Relaxed structures: Fm-3m PaAs(100) on F-43m BeTe(110)

4 cells of PaAs(100) on 3 of BeTe(110), with [001] along [001]; the film is strained by +3.8% and −2.1% in the plane and −0.1% along its normal. The learned potential PET-MAD placed the film on the substrate, for up to three pairs of terminations. DFT then relaxed up to 6 Å on each side of the interface, with the rest of the substrate held and the rest of the film rigid, and the same atoms of each slab alone.

The interface (16 As, 30 Be, 16 Pa and 30 Te atoms), relaxed in r2SCAN+rVV10:
92
Lattice="0 5.6448 0 -11.9745 0 0 0 0 43.2" pbc="T T F"
Te -11.969 1.301 6.903
Te -7.978 1.301 6.903
Te -3.986 1.301 6.903
Be -9.974 2.413 7.544
Be -5.982 2.413 7.544
Be -1.991 2.413 7.544
Be -11.972 0.013 8.984
Be -7.981 0.013 8.984
Be -3.989 0.013 8.984
Te -9.976 4.237 9.067
Te -5.985 4.237 9.067
Te -1.993 4.237 9.067
Te -11.973 1.399 11.031
Te -7.981 1.399 11.031
Te -3.99 1.399 11.031
Be -9.977 2.812 11.058
Be -5.985 2.812 11.058
Be -1.994 2.812 11.058
Be -7.983 0 13.028
Be -3.992 0 13.028
Be 0 0 13.028
Te -9.979 4.234 13.028
Te -5.987 4.234 13.028
Te -1.996 4.234 13.028
Te -7.983 1.411 15.024
Te -3.992 1.411 15.024
Te 0 1.411 15.024
Be -9.979 2.822 15.024
Be -5.987 2.822 15.024
Be -1.996 2.822 15.024
Be -7.983 0 17.02
Be -3.992 0 17.02
Be 0 0 17.02
Te -9.979 4.234 17.02
Te -5.987 4.234 17.02
Te -1.996 4.234 17.02
Te -7.983 1.411 19.015
Te -3.992 1.411 19.015
Te 0 1.411 19.015
Be -9.979 2.822 19.015
Be -5.987 2.822 19.015
Be -1.996 2.822 19.015
Be -0.002 5.601 20.945
Te -9.97 4.238 20.973
Te -5.989 4.223 21.021
Te -2.009 4.238 20.973
Be -7.973 0.02 21.062
Be -4.006 0.02 21.063
Te -0.004 1.355 22.911
Be -10.017 2.767 22.882
Be -1.963 2.768 22.884
Be -5.991 2.823 23.037
Te -8.021 1.438 23.118
Te -3.961 1.439 23.118
Te -5.992 4.499 24.831
Be -0.004 5.539 24.774
Te -10.031 4.065 24.914
Te -1.953 4.066 24.916
Be -8.169 5.615 25.182
Be -3.816 5.616 25.182
As -8.919 5.546 27.534
As -3.075 5.547 27.534
As -0.01 2.404 27.567
As -5.998 2.492 27.621
Pa -0.01 5.25 27.624
Pa -9.025 2.701 27.683
Pa -2.971 2.702 27.683
Pa -5.997 5.326 27.754
As -8.992 2.587 30.534
Pa -5.999 2.61 30.513
As -3.005 2.587 30.534
Pa -0.012 2.601 30.475
Pa -8.988 5.413 30.478
Pa -3.01 5.414 30.477
As -0.011 5.43 30.52
As -5.999 5.437 30.579
As -6.005 2.605 33.33
As -0.018 2.605 33.33
As -8.999 5.428 33.33
As -3.012 5.428 33.33
Pa -8.993 2.604 33.427
Pa -3.005 2.604 33.427
Pa -5.999 5.426 33.427
Pa -0.012 5.426 33.427
Pa -6.004 2.588 36.064
Pa -0.017 2.588 36.064
Pa -8.998 5.411 36.064
Pa -3.011 5.411 36.064
As -9.006 2.585 36.422
As -3.019 2.585 36.422
As -6.013 5.407 36.422
As -0.025 5.407 36.422

The strained slab of Fm-3m PaAs(100) alone (16 As and 16 Pa atoms), relaxed in r2SCAN+rVV10:
32
Lattice="0 5.6448 0 -11.9745 0 0 0 0 22.4" pbc="T T F"
As -6.029 2.509 6.681
As -0.042 2.509 6.681
As -9.023 5.332 6.681
As -3.036 5.332 6.681
Pa -9.024 2.509 7.053
Pa -3.036 2.509 7.053
Pa -6.03 5.332 7.053
Pa -0.043 5.332 7.053
Pa -6.031 2.516 9.702
Pa -0.044 2.516 9.702
Pa -9.025 5.339 9.702
Pa -3.038 5.339 9.702
As -9.024 2.517 9.836
As -3.037 2.517 9.836
As -6.031 5.339 9.836
As -0.043 5.339 9.836
As -6.035 2.52 12.581
As -0.047 2.52 12.581
As -9.028 5.343 12.581
As -3.041 5.343 12.581
Pa -9.022 2.518 12.678
Pa -3.035 2.518 12.678
Pa -6.028 5.341 12.678
Pa -0.041 5.341 12.678
Pa -6.034 2.503 15.314
Pa -0.047 2.503 15.314
Pa -9.027 5.326 15.314
Pa -3.04 5.326 15.314
As -9.036 2.5 15.672
As -3.048 2.5 15.672
As -6.042 5.322 15.672
As -0.055 5.322 15.672
